Relaxed structures from a DFT study of these cases:
- bis(ethylcyclopentadienyl)ruthenium adsorbed on a full inhibitor layer of (dimethylamino)trimethylsilane (bound by SiMe3(NMe2) + H* → SiC3H9* + C2H7N; 3.4 per nm²) on amorphous InGaZnO4 with 6.9 OH per nm²
- the reaction O-H* + Ru(EtCp)2 → O-Ru(EtCp)* + EtCpH (Ru(EtCp)2 = bis(ethylcyclopentadienyl)ruthenium) at a full inhibitor layer of (dimethylamino)trimethylsilane (bound by SiMe3(NMe2) + H* → SiC3H9* + C2H7N; 3.4 per nm²) on amorphous InGaZnO4 with 6.9 OH per nm²
- the reaction O-[C3H9Si]* + Ru(EtCp)2 → O-Ru(EtCp)* + [C3H9Si]EtCp (Ru(EtCp)2 = bis(ethylcyclopentadienyl)ruthenium) at a full inhibitor layer of (dimethylamino)trimethylsilane (bound by SiMe3(NMe2) + H* → SiC3H9* + C2H7N; 3.4 per nm²) on amorphous InGaZnO4 with 6.9 OH per nm²
- bis(ethylcyclopentadienyl)ruthenium adsorbed on a full inhibitor layer of (dimethylamino)trimethylsilane (bound by SiMe3(NMe2) + H* → SiC3H9* + C2H7N; 3.4 per nm²), less one molecule per cell, on amorphous InGaZnO4 with 6.9 OH per nm²
- the reaction O-H* + Ru(EtCp)2 → O-Ru(EtCp)* + EtCpH (Ru(EtCp)2 = bis(ethylcyclopentadienyl)ruthenium) at a full inhibitor layer of (dimethylamino)trimethylsilane (bound by SiMe3(NMe2) + H* → SiC3H9* + C2H7N; 3.4 per nm²), less one molecule per cell, on amorphous InGaZnO4 with 6.9 OH per nm²
- the reaction O-[C3H9Si]* + Ru(EtCp)2 → O-Ru(EtCp)* + [C3H9Si]EtCp (Ru(EtCp)2 = bis(ethylcyclopentadienyl)ruthenium) at a full inhibitor layer of (dimethylamino)trimethylsilane (bound by SiMe3(NMe2) + H* → SiC3H9* + C2H7N; 3.4 per nm²), less one molecule per cell, on amorphous InGaZnO4 with 6.9 OH per nm²

They can include metastable forms and reference structures, such as a clean host or a free molecule. Learned potentials proposed many of the starting structures, and made any amorphous part.

A slab (C26Ga12H64In12O55RuSi4Zn12), relaxed in r2SCAN+rVV10 with the first 49 atoms held:
186
Lattice="10.829 0 0 0.3179 10.7511 0 0 0 32.5" pbc="T T F"
H 6.159 1.301 6.038
H 9.985 6.903 6
O 6.706 1.677 6.732
H 1.831 8.44 6.737
O 10.09 6.826 6.95
O 8.868 9.608 7.05
H 6.772 5.285 7.134
O 2.513 8.651 7.381
H 3.297 10.146 7.561
Zn 3.717 7.121 7.902
Zn 6.086 3.032 8.03
O 6.423 4.947 7.963
O 2.601 5.678 8.016
In 7.698 0.346 8.124
Zn 0.766 6.134 8.088
Ga 9.493 8.29 8.071
O 3.888 10.652 8.162
O 5.386 7.717 8.442
O 4.489 2.702 9.114
O 0.259 7.92 9.051
O 1.716 3.176 9.243
Zn 1.709 9.127 9.236
Ga 4.83 9.322 9.173
O 7.258 2.042 9.269
In 2.622 1.39 9.402
H 9.552 5.044 9.396
O 10.501 5.272 9.447
O 6.345 10.305 9.376
O 8.415 7.617 9.45
In 3.377 4.463 9.578
In 6.727 6.307 9.645
O 9.246 10.389 9.787
O 0.994 0.127 9.881
O 3.435 8.629 10.243
In 5.629 1.426 10.6
O 8.09 4.944 10.619
O 4.987 5.459 10.582
Ga 10.218 0.599 10.681
O 9.913 2.411 10.734
Zn 8.079 2.971 10.749
In 10.23 7.105 10.838
In 7.68 9.351 10.783
In 0.573 3.853 10.89
O 3.678 0.929 11.12
O 2.184 5.177 11.183
Zn 4.381 7.154 11.381
O 6.287 7.765 11.385
O 6.467 2.804 11.964
Zn 2.419 8.977 11.968
O 0.559 8.514 11.874
O 6.58 0.071 11.98
O 1.535 2.352 12.101
O 10.396 5.54 12.21
Zn 5.694 4.578 12.27
Ga 8.675 4.985 12.445
O 9.947 0.35 12.517
O 8.751 8.323 12.457
Ga 2.892 1.193 12.854
O 3.302 7.322 12.901
Ga 7.097 7.56 13.1
Ga 10.259 9.343 13.065
O 8.897 3.3 13.197
O 7.178 5.73 13.216
In 2.319 5.415 13.266
O 3.068 10.104 13.322
In 10.745 2.183 13.434
In 6.543 1.239 13.618
O 4.277 4.614 13.617
O 4.452 1.654 13.863
Zn 4.108 8.603 14.152
O 6.013 8.476 14.268
O 1.631 1.334 14.428
O 0.939 4.033 14.496
Ga 4.726 3.247 14.73
O 1.37 6.526 14.831
O 10.789 9.611 14.801
O 6.596 2.938 15.024
Ga 8.406 3.354 15.008
O 7.427 0.004 15.095
Zn 1.865 10.294 15.14
H 1.868 7.278 15.23
O 9.722 2.087 15.439
O 9.133 4.947 15.51
O 8.372 7.89 15.58
Ga 0.221 5.312 15.735
O 2.822 8.649 15.663
Ga 7.038 9.156 15.674
Zn 9.228 0.281 15.76
H 5.114 5.657 15.963
In 1.495 2.56 16.072
H 3.997 0.476 16.179
O 3.538 3.36 16.173
Zn 10.326 8.395 16.216
H 3.521 4.255 16.535
Ga 8.564 6.356 16.582
H 3.144 8.63 16.571
H 5.424 1.275 16.843
H 5.036 7.21 16.758
C 4.844 6.146 16.908
O 10.39 6.664 16.943
O 1.388 0.664 16.978
C 4.5 0.754 17.111
H 3.764 6.043 17.068
O 0.86 4.212 17.207
O 6.226 9.089 17.282
H 0.543 0.406 17.375
O 10.058 9.99 17.352
H 3.859 1.454 17.643
H 6.096 3.184 17.745
O 7.486 5.864 17.88
Si 5.214 10.033 18.158
Si 5.951 5.582 18.322
H 3.657 8.045 18.341
H 2.766 9.59 18.251
H 7.979 1.349 18.489
C 5.784 3.75 18.627
H 1.419 6.806 18.64
C 3.657 9.093 18.644
H 9.649 1.797 18.806
H 4.763 3.448 18.868
H 9.191 4.004 18.92
Si 0.819 4.441 18.868
H 7.744 8.667 18.926
Si 9.759 10.135 18.974
C 8.836 1.143 19.136
H 2.838 5.87 19.146
H 2.688 2.829 19.171
H 1.135 2.022 19.339
C 1.762 5.991 19.28
H 9.199 7.821 19.446
H 6.426 3.457 19.463
C 9.911 4.562 19.521
H 9.565 5.594 19.547
C 8.644 8.76 19.531
C 1.676 2.941 19.572
H 6.47 0.511 19.712
H 3.553 9.084 19.732
H 1.276 10.667 19.74
H 5.853 7.572 19.781
C 5.896 10.645 19.788
C 5.634 6.512 19.907
H 0.914 8.946 19.864
C 0.493 9.947 19.98
H 4.784 0.513 20.222
H 8.576 1.44 20.154
H 1.59 6.291 20.318
H 4.616 6.416 20.288
H 9.867 4.162 20.539
H 6.091 9.835 20.493
H 8.353 8.871 20.579
H 1.766 3.007 20.661
H 6.308 6.123 20.676
H 11.063 10.07 21.036
H 4.427 2.62 21.081
H 3.054 4.902 21.542
H 7.384 2.383 21.841
H 1.369 0.882 22.004
C 4.39 3.164 22.013
H 2.681 9.428 22.243
H 4.105 10.466 22.186
C 3.665 4.372 22.256
H 5.677 0.794 22.786
H 0.114 3.144 22.758
C 3.581 9.722 22.788
H 8.126 1.213 22.945
C 7.427 2.05 22.88
H 4.22 8.841 22.875
C 1.41 1.329 22.985
C 5.066 2.785 23.217
C 6.03 1.653 23.363
C 0.752 2.535 23.381
H 7.829 2.874 23.474
Ru 2.905 2.806 23.562
C 3.888 4.749 23.616
C 2.148 0.821 24.103
H 3.472 5.614 24.111
C 4.75 3.773 24.205
C 3.238 10.29 24.16
H 6.07 1.337 24.409
C 1.082 2.785 24.749
H 2.65 9.553 24.721
H 4.152 10.451 24.74
C 1.944 1.733 25.19
H 5.1 3.768 25.227
H 0.746 3.624 25.341
H 2.375 1.638 26.176

A slab (C26Ga12H64In12O55RuSi4Zn12), relaxed in r2SCAN+rVV10 with the first 49 atoms held:
186
Lattice="10.829 0 0 0.3179 10.7511 0 0 0 32.5" pbc="T T F"
H 6.159 1.301 6.038
H 9.985 6.903 6
O 6.706 1.677 6.732
H 1.831 8.44 6.737
O 10.09 6.826 6.95
O 8.868 9.608 7.05
H 6.772 5.285 7.134
O 2.513 8.651 7.381
H 3.297 10.146 7.561
Zn 3.717 7.121 7.902
Zn 6.086 3.032 8.03
O 6.423 4.947 7.963
O 2.601 5.678 8.016
In 7.698 0.346 8.124
Zn 0.766 6.134 8.088
Ga 9.493 8.29 8.071
O 3.888 10.652 8.162
O 5.386 7.717 8.442
O 4.489 2.702 9.114
O 0.259 7.92 9.051
O 1.716 3.176 9.243
Zn 1.709 9.127 9.236
Ga 4.83 9.322 9.173
O 7.258 2.042 9.269
In 2.622 1.39 9.402
H 9.552 5.044 9.396
O 10.501 5.272 9.447
O 6.345 10.305 9.376
O 8.415 7.617 9.45
In 3.377 4.463 9.578
In 6.727 6.307 9.645
O 9.246 10.389 9.787
O 0.994 0.127 9.881
O 3.435 8.629 10.243
In 5.629 1.426 10.6
O 8.09 4.944 10.619
O 4.987 5.459 10.582
Ga 10.218 0.599 10.681
O 9.913 2.411 10.734
Zn 8.079 2.971 10.749
In 10.23 7.105 10.838
In 7.68 9.351 10.783
In 0.573 3.853 10.89
O 3.678 0.929 11.12
O 2.184 5.177 11.183
Zn 4.381 7.154 11.381
O 6.287 7.765 11.385
O 6.467 2.804 11.964
Zn 2.419 8.977 11.968
O 0.558 8.514 11.878
O 6.581 0.071 11.979
O 1.535 2.353 12.104
O 10.396 5.541 12.209
Zn 5.694 4.577 12.27
Ga 8.676 4.986 12.443
O 9.949 0.35 12.517
O 8.751 8.323 12.458
Ga 2.892 1.192 12.854
O 3.303 7.322 12.901
Ga 7.097 7.558 13.099
Ga 10.258 9.344 13.07
O 8.9 3.304 13.2
O 7.18 5.729 13.217
In 2.319 5.415 13.265
O 3.068 10.104 13.322
In 10.745 2.181 13.437
In 6.544 1.237 13.618
O 4.276 4.612 13.617
O 4.454 1.654 13.857
Zn 4.109 8.605 14.151
O 6.014 8.473 14.267
O 1.633 1.333 14.432
O 0.933 4.032 14.501
Ga 4.725 3.244 14.728
O 1.375 6.522 14.83
O 10.783 9.617 14.808
O 6.597 2.937 15.019
Ga 8.408 3.356 15.009
O 7.425 0.002 15.095
Zn 1.861 10.295 15.144
H 1.868 7.28 15.225
O 9.72 2.086 15.441
O 9.132 4.94 15.537
O 8.378 7.887 15.578
Ga 0.226 5.315 15.741
O 2.818 8.649 15.658
Ga 7.042 9.151 15.672
Zn 9.219 0.285 15.774
H 5.164 5.638 15.953
H 3.984 0.433 16.129
In 1.492 2.561 16.074
O 3.539 3.354 16.173
Zn 10.323 8.406 16.227
H 3.51 4.256 16.516
Ga 8.574 6.363 16.595
H 3.136 8.625 16.566
H 5.366 1.271 16.837
H 5.082 7.175 16.781
C 4.89 6.106 16.907
O 10.402 6.671 16.944
O 1.367 0.668 16.985
C 4.454 0.717 17.076
H 3.809 6 17.06
O 0.883 4.223 17.212
O 6.23 9.08 17.278
H 0.52 0.417 17.382
O 10.033 9.995 17.371
H 3.777 1.389 17.599
H 6.332 3.18 17.605
O 7.516 5.934 17.933
Si 5.195 10.013 18.135
Si 5.995 5.519 18.314
H 3.647 8.008 18.273
H 2.753 9.552 18.277
H 7.995 1.351 18.539
C 5.936 3.665 18.502
C 3.656 9.042 18.622
H 4.929 3.274 18.656
H 1.368 6.856 18.707
H 9.253 3.955 18.942
Si 0.864 4.459 18.872
H 9.648 1.782 18.952
H 7.745 8.627 18.965
Si 9.753 10.115 19.001
H 2.783 2.908 19.104
H 2.843 5.947 19.083
C 8.822 1.114 19.214
C 1.774 6.025 19.285
H 1.278 2.05 19.405
H 6.551 3.36 19.354
C 9.959 4.534 19.538
H 9.213 7.792 19.461
H 6.377 0.59 19.646
C 1.795 2.998 19.568
H 9.586 5.558 19.555
C 8.653 8.727 19.558
H 3.579 8.979 19.71
H 1.274 10.67 19.711
C 5.866 10.645 19.755
C 5.595 6.328 19.947
H 5.622 7.417 19.868
H 0.937 8.946 19.865
C 0.506 9.942 19.978
H 8.513 1.367 20.231
H 4.732 0.425 20.26
H 1.661 6.265 20.347
H 4.628 6.036 20.362
H 6.177 9.836 20.416
H 1.959 3.105 20.645
H 9.927 4.143 20.559
H 8.376 8.83 20.611
H 6.363 6.031 20.667
H 4.481 2.954 20.87
H 11.11 10.077 21.041
H 3.09 10.235 21.774
C 4.713 2.951 21.923
H 6.235 1.32 22.092
H 1.035 1.503 22.122
H 4.757 8.561 22.272
C 5.646 2.087 22.572
H 3.421 4.59 22.739
C 2.892 10.738 22.708
H 5.936 9.768 22.782
C 1.651 1.061 22.891
C 4.154 3.816 22.912
C 5.342 8.917 23.122
Ru 3.658 1.751 23.413
H 6.018 8.111 23.412
C 5.666 2.403 23.967
H 8.438 2.365 24.038
C 3.495 10.436 23.973
C 4.743 3.479 24.17
C 1.677 1.437 24.267
C 4.447 9.324 24.285
H 3.866 8.453 24.614
H 1.087 2.216 24.725
H 6.689 0.729 24.783
C 2.616 0.59 24.931
C 6.571 1.797 24.99
C 7.945 2.471 25.006
H 4.531 3.952 25.118
H 5.059 9.619 25.142
H 7.85 3.539 25.214
H 8.593 2.031 25.766
H 2.864 0.616 25.982
H 6.106 1.875 25.977

A slab (C26Ga12H64In12O55RuSi4Zn12), relaxed in r2SCAN+rVV10 with the first 49 atoms held:
186
Lattice="10.829 0 0 0.3179 10.7511 0 0 0 32.5" pbc="T T F"
H 6.159 1.301 6.038
H 9.985 6.903 6
O 6.706 1.677 6.732
H 1.831 8.44 6.737
O 10.09 6.826 6.95
O 8.868 9.608 7.05
H 6.772 5.285 7.134
O 2.513 8.651 7.381
H 3.297 10.146 7.561
Zn 3.717 7.121 7.902
Zn 6.086 3.032 8.03
O 6.423 4.947 7.963
O 2.601 5.678 8.016
In 7.698 0.346 8.124
Zn 0.766 6.134 8.088
Ga 9.493 8.29 8.071
O 3.888 10.652 8.162
O 5.386 7.717 8.442
O 4.489 2.702 9.114
O 0.259 7.92 9.051
O 1.716 3.176 9.243
Zn 1.709 9.127 9.236
Ga 4.83 9.322 9.173
O 7.258 2.042 9.269
In 2.622 1.39 9.402
H 9.552 5.044 9.396
O 10.501 5.272 9.447
O 6.345 10.305 9.376
O 8.415 7.617 9.45
In 3.377 4.463 9.578
In 6.727 6.307 9.645
O 9.246 10.389 9.787
O 0.994 0.127 9.881
O 3.435 8.629 10.243
In 5.629 1.426 10.6
O 8.09 4.944 10.619
O 4.987 5.459 10.582
Ga 10.218 0.599 10.681
O 9.913 2.411 10.734
Zn 8.079 2.971 10.749
In 10.23 7.105 10.838
In 7.68 9.351 10.783
In 0.573 3.853 10.89
O 3.678 0.929 11.12
O 2.184 5.177 11.183
Zn 4.381 7.154 11.381
O 6.287 7.765 11.385
O 6.467 2.804 11.964
Zn 2.419 8.977 11.968
O 0.558 8.514 11.876
O 6.58 0.071 11.979
O 1.535 2.354 12.104
O 10.397 5.541 12.21
Zn 5.694 4.578 12.27
Ga 8.676 4.986 12.443
O 9.949 0.351 12.517
O 8.751 8.323 12.457
Ga 2.892 1.192 12.854
O 3.302 7.322 12.9
Ga 7.097 7.558 13.099
Ga 10.259 9.344 13.068
O 8.9 3.304 13.2
O 7.18 5.728 13.217
In 2.319 5.415 13.266
O 3.068 10.103 13.323
In 10.745 2.181 13.438
In 6.543 1.237 13.618
O 4.277 4.615 13.617
O 4.453 1.656 13.858
Zn 4.109 8.603 14.151
O 6.013 8.472 14.267
O 1.634 1.333 14.433
O 0.934 4.031 14.501
Ga 4.726 3.247 14.728
O 1.379 6.52 14.835
O 10.786 9.614 14.805
O 6.597 2.937 15.021
Ga 8.408 3.356 15.009
O 7.423 0 15.091
Zn 1.862 10.293 15.143
H 1.872 7.277 15.23
O 9.72 2.085 15.439
O 9.132 4.94 15.536
O 8.372 7.881 15.581
Ga 0.226 5.313 15.744
O 2.823 8.648 15.661
Ga 7.041 9.149 15.672
Zn 9.219 0.284 15.767
H 5.166 5.641 15.981
H 3.993 0.452 16.137
In 1.495 2.56 16.075
O 3.54 3.362 16.173
Zn 10.321 8.401 16.22
H 3.508 4.267 16.51
Ga 8.575 6.359 16.6
H 3.145 8.623 16.569
H 5.389 1.283 16.826
H 5.081 7.18 16.805
C 4.894 6.111 16.934
O 10.403 6.67 16.944
O 1.369 0.665 16.982
C 4.474 0.74 17.077
H 3.815 6.001 17.092
O 0.877 4.218 17.213
O 6.221 9.085 17.275
H 0.524 0.418 17.384
O 10.016 9.986 17.359
H 3.808 1.422 17.601
H 6.284 3.181 17.64
O 7.528 5.918 17.942
Si 5.204 10.033 18.137
H 2.759 9.562 18.236
Si 6.003 5.53 18.339
H 3.671 8.032 18.346
H 8.022 1.382 18.513
C 5.93 3.677 18.548
H 1.441 6.836 18.646
C 3.658 9.084 18.634
H 4.927 3.296 18.751
H 9.686 1.773 18.927
Si 0.892 4.453 18.875
H 7.717 8.645 18.969
Si 9.74 10.115 18.988
H 2.793 2.875 19.051
H 9.287 3.918 19.053
H 2.887 5.923 19.117
C 8.842 1.127 19.191
C 1.812 6.02 19.27
H 1.283 2.045 19.412
H 6.582 3.372 19.372
C 1.824 2.985 19.549
H 9.617 5.567 19.542
H 9.178 7.803 19.472
H 6.481 0.509 19.645
C 10.004 4.549 19.581
C 8.626 8.744 19.559
H 1.268 10.639 19.641
H 3.549 9.086 19.722
H 0.914 8.923 19.842
C 5.899 10.66 19.752
H 5.658 7.453 19.868
C 0.499 9.928 19.946
C 5.622 6.366 19.963
H 4.815 0.543 20.215
H 8.538 1.394 20.206
H 1.656 6.304 20.315
H 4.656 6.092 20.392
H 6.111 9.844 20.446
H 2.029 3.094 20.619
H 10.018 4.229 20.628
H 8.354 8.862 20.612
H 6.392 6.072 20.683
H 4.726 3.318 21.05
H 0.306 10.092 21.011
H 2.592 0.389 21.256
H 7.79 3.467 21.854
H 6.426 1.37 22.054
C 4.596 3.475 22.11
H 3.503 8.388 22.09
H 0.632 1.97 22.222
H 2.887 4.92 22.211
C 2.41 0.607 22.297
H 5.273 10.121 22.527
H 8.737 2.176 22.606
C 7.869 2.827 22.736
C 3.622 4.319 22.724
C 1.372 1.445 22.808
C 6.59 2.007 22.929
H 4.875 7.697 22.96
C 4.056 8.414 23.033
C 5.394 2.877 23.137
C 4.576 9.826 23.315
C 3.153 0.077 23.4
Ru 3.314 2.259 23.385
H 8.054 3.471 23.598
H 6.704 1.337 23.787
H 3.378 8.082 23.822
C 3.811 4.251 24.137
C 1.47 1.444 24.232
H 5.142 9.836 24.251
C 4.901 3.365 24.39
C 2.564 0.602 24.594
H 0.823 1.975 24.913
H 3.239 4.785 24.879
H 5.3 3.11 25.361
H 2.892 0.383 25.599

A slab (C12Ga12H46In12O55Si4Zn12), relaxed in r2SCAN+rVV10 with the first 49 atoms held:
153
Lattice="10.829 0 0 0.3179 10.7511 0 0 0 30" pbc="T T F"
H 6.159 1.301 6.038
H 9.985 6.903 6
O 6.706 1.677 6.732
H 1.831 8.44 6.737
O 10.09 6.826 6.95
O 8.868 9.608 7.05
H 6.772 5.285 7.134
O 2.513 8.651 7.381
H 3.297 10.146 7.561
Zn 3.717 7.121 7.902
Zn 6.086 3.032 8.03
O 6.423 4.947 7.963
O 2.601 5.678 8.016
In 7.698 0.346 8.124
Zn 0.766 6.134 8.088
Ga 9.493 8.29 8.071
O 3.888 10.652 8.162
O 5.386 7.717 8.442
O 4.489 2.702 9.114
O 0.259 7.92 9.051
O 1.716 3.176 9.243
Zn 1.709 9.127 9.236
Ga 4.83 9.322 9.173
O 7.258 2.042 9.269
In 2.622 1.39 9.402
H 9.552 5.044 9.396
O 10.501 5.272 9.447
O 6.345 10.305 9.376
O 8.415 7.617 9.45
In 3.377 4.463 9.578
In 6.727 6.307 9.645
O 9.246 10.389 9.787
O 0.994 0.127 9.881
O 3.435 8.629 10.243
In 5.629 1.426 10.6
O 8.09 4.944 10.619
O 4.987 5.459 10.582
Ga 10.218 0.599 10.681
O 9.913 2.411 10.734
Zn 8.079 2.971 10.749
In 10.23 7.105 10.838
In 7.68 9.351 10.783
In 0.573 3.853 10.89
O 3.678 0.929 11.12
O 2.184 5.177 11.183
Zn 4.381 7.154 11.381
O 6.287 7.765 11.385
O 6.467 2.804 11.964
Zn 2.419 8.977 11.968
O 0.559 8.514 11.874
O 6.58 0.071 11.98
O 1.535 2.355 12.104
O 10.397 5.54 12.209
Zn 5.694 4.578 12.27
Ga 8.676 4.985 12.444
O 9.948 0.35 12.517
O 8.751 8.323 12.456
Ga 2.892 1.193 12.853
O 3.302 7.322 12.9
Ga 7.097 7.56 13.1
Ga 10.26 9.343 13.066
O 8.898 3.302 13.198
O 7.18 5.73 13.217
In 2.319 5.416 13.266
O 3.069 10.104 13.321
In 10.745 2.182 13.436
In 6.542 1.237 13.619
O 4.275 4.611 13.616
O 4.452 1.654 13.861
Zn 4.11 8.604 14.15
O 6.014 8.474 14.268
O 1.633 1.334 14.429
O 0.939 4.032 14.502
Ga 4.727 3.246 14.729
O 1.371 6.524 14.83
O 10.787 9.613 14.803
O 6.597 2.935 15.025
Ga 8.406 3.354 15.008
O 7.42 0.002 15.099
Zn 1.865 10.294 15.139
H 1.868 7.279 15.226
O 9.72 2.085 15.438
O 9.133 4.941 15.524
O 8.374 7.891 15.581
Ga 0.224 5.312 15.741
O 2.819 8.648 15.656
Ga 7.034 9.152 15.678
Zn 9.222 0.281 15.76
H 5.134 5.639 15.963
In 1.498 2.561 16.072
H 4.007 0.474 16.188
O 3.543 3.35 16.176
Zn 10.325 8.401 16.222
H 3.529 4.242 16.545
Ga 8.567 6.359 16.584
H 3.139 8.624 16.564
H 5.044 7.188 16.763
H 5.43 1.264 16.867
C 4.856 6.122 16.908
O 10.395 6.667 16.942
O 1.386 0.669 16.981
C 4.502 0.746 17.126
H 3.775 6.016 17.06
O 0.872 4.215 17.215
O 6.213 9.075 17.281
H 0.538 0.414 17.373
O 10.052 9.997 17.356
H 3.859 1.446 17.655
H 6.107 3.171 17.72
O 7.492 5.896 17.896
H 2.747 9.579 18.216
Si 5.2 10.013 18.162
Si 5.964 5.564 18.323
H 3.631 8.03 18.314
H 7.922 1.333 18.477
C 5.84 3.728 18.622
C 3.631 9.077 18.619
H 1.4 6.843 18.725
H 9.585 1.814 18.779
H 4.843 3.403 18.927
Si 0.835 4.459 18.874
H 7.759 8.643 18.947
H 9.216 3.986 18.959
Si 9.748 10.153 18.977
C 8.786 1.149 19.122
H 2.853 5.892 19.08
H 2.706 2.851 19.208
C 1.789 5.996 19.293
H 1.154 2.04 19.379
H 6.54 3.439 19.412
C 9.928 4.59 19.523
H 9.567 5.616 19.487
H 9.239 7.83 19.45
C 8.664 8.756 19.542
C 1.69 2.964 19.598
H 6.479 0.412 19.739
H 3.508 9.065 19.705
H 1.278 10.71 19.654
H 5.682 7.543 19.794
C 5.882 10.579 19.807
C 5.62 6.463 19.921
H 0.9 9.013 19.932
C 0.493 10.025 19.975
H 8.524 1.455 20.137
H 4.798 0.466 20.262
H 1.692 6.231 20.357
H 4.651 6.225 20.364
H 6.057 9.746 20.49
H 9.894 4.253 20.564
H 6.395 6.175 20.638
H 8.381 8.86 20.593
H 1.766 3.051 20.686
H 11.1 10.243 21.024

A slab (C12Ga12H46In12O55Si4Zn12), relaxed in r2SCAN+rVV10 with the first 49 atoms held:
153
Lattice="10.829 0 0 0.3179 10.7511 0 0 0 30" pbc="T T F"
H 6.159 1.301 6.038
H 9.985 6.903 6
O 6.706 1.677 6.732
H 1.831 8.44 6.737
O 10.09 6.826 6.95
O 8.868 9.608 7.05
H 6.772 5.285 7.134
O 2.513 8.651 7.381
H 3.297 10.146 7.561
Zn 3.717 7.121 7.902
Zn 6.086 3.032 8.03
O 6.423 4.947 7.963
O 2.601 5.678 8.016
In 7.698 0.346 8.124
Zn 0.766 6.134 8.088
Ga 9.493 8.29 8.071
O 3.888 10.652 8.162
O 5.386 7.717 8.442
O 4.489 2.702 9.114
O 0.259 7.92 9.051
O 1.716 3.176 9.243
Zn 1.709 9.127 9.236
Ga 4.83 9.322 9.173
O 7.258 2.042 9.269
In 2.622 1.39 9.402
H 9.552 5.044 9.396
O 10.501 5.272 9.447
O 6.345 10.305 9.376
O 8.415 7.617 9.45
In 3.377 4.463 9.578
In 6.727 6.307 9.645
O 9.246 10.389 9.787
O 0.994 0.127 9.881
O 3.435 8.629 10.243
In 5.629 1.426 10.6
O 8.09 4.944 10.619
O 4.987 5.459 10.582
Ga 10.218 0.599 10.681
O 9.913 2.411 10.734
Zn 8.079 2.971 10.749
In 10.23 7.105 10.838
In 7.68 9.351 10.783
In 0.573 3.853 10.89
O 3.678 0.929 11.12
O 2.184 5.177 11.183
Zn 4.381 7.154 11.381
O 6.287 7.765 11.385
O 6.467 2.804 11.964
Zn 2.419 8.977 11.968
O 0.559 8.514 11.875
O 6.58 0.071 11.981
O 1.535 2.352 12.101
O 10.397 5.541 12.21
Zn 5.694 4.578 12.269
Ga 8.676 4.986 12.443
O 9.949 0.35 12.517
O 8.751 8.323 12.458
Ga 2.892 1.192 12.854
O 3.303 7.321 12.901
Ga 7.097 7.56 13.099
Ga 10.26 9.343 13.067
O 8.898 3.302 13.196
O 7.18 5.731 13.217
In 2.319 5.416 13.265
O 3.068 10.104 13.321
In 10.746 2.183 13.436
In 6.543 1.238 13.619
O 4.277 4.613 13.616
O 4.453 1.653 13.863
Zn 4.108 8.604 14.15
O 6.013 8.474 14.269
O 1.634 1.335 14.43
O 0.94 4.033 14.499
Ga 4.727 3.246 14.728
O 1.365 6.53 14.823
O 10.786 9.614 14.805
O 6.598 2.94 15.021
Ga 8.407 3.356 15.006
O 7.418 0.005 15.101
Zn 1.863 10.296 15.142
H 1.863 7.282 15.222
O 9.72 2.086 15.436
O 9.137 4.946 15.514
O 8.373 7.895 15.584
Ga 0.226 5.315 15.736
O 2.819 8.648 15.657
Ga 7.032 9.154 15.678
Zn 9.22 0.284 15.761
H 5.121 5.645 15.955
In 1.501 2.563 16.071
H 3.989 0.48 16.199
O 3.545 3.352 16.176
Zn 10.322 8.403 16.224
H 3.531 4.245 16.542
Ga 8.567 6.358 16.579
H 3.14 8.621 16.564
H 5.039 7.188 16.767
H 5.416 1.267 16.871
C 4.848 6.121 16.905
O 10.393 6.667 16.943
O 1.378 0.668 16.98
C 4.49 0.748 17.135
H 3.768 6.016 17.06
O 0.881 4.222 17.21
O 6.214 9.082 17.282
H 0.528 0.411 17.367
O 10.048 10 17.358
H 3.851 1.447 17.67
H 6.11 3.158 17.724
O 7.488 5.877 17.88
H 2.744 9.565 18.22
Si 5.196 10.014 18.165
Si 5.96 5.555 18.314
H 3.638 8.023 18.324
H 7.941 1.339 18.487
C 5.835 3.721 18.619
C 3.631 9.072 18.625
H 1.372 6.846 18.728
H 9.596 1.802 18.859
H 4.837 3.395 18.92
H 9.211 3.991 18.895
Si 0.832 4.455 18.869
H 7.743 8.64 18.925
Si 9.739 10.137 18.981
H 2.83 5.911 19.102
C 8.783 1.132 19.154
H 2.745 2.912 19.241
H 1.225 2.032 19.312
C 1.762 6.004 19.302
H 6.53 3.442 19.417
H 9.218 7.808 19.411
C 9.917 4.556 19.505
H 9.561 5.585 19.522
C 8.648 8.736 19.522
C 1.71 2.97 19.588
H 6.471 0.418 19.74
H 3.508 9.063 19.711
H 1.261 10.69 19.694
H 5.7 7.536 19.784
C 5.876 10.584 19.81
C 5.619 6.456 19.911
H 0.895 8.98 19.914
C 0.479 9.988 19.984
H 8.488 1.41 20.168
H 4.789 0.473 20.259
H 4.641 6.235 20.343
H 1.649 6.238 20.365
H 9.864 4.16 20.524
H 6.05 9.756 20.498
H 6.38 6.154 20.636
H 8.367 8.82 20.575
H 1.733 3.023 20.679
H 11.072 10.17 21.037
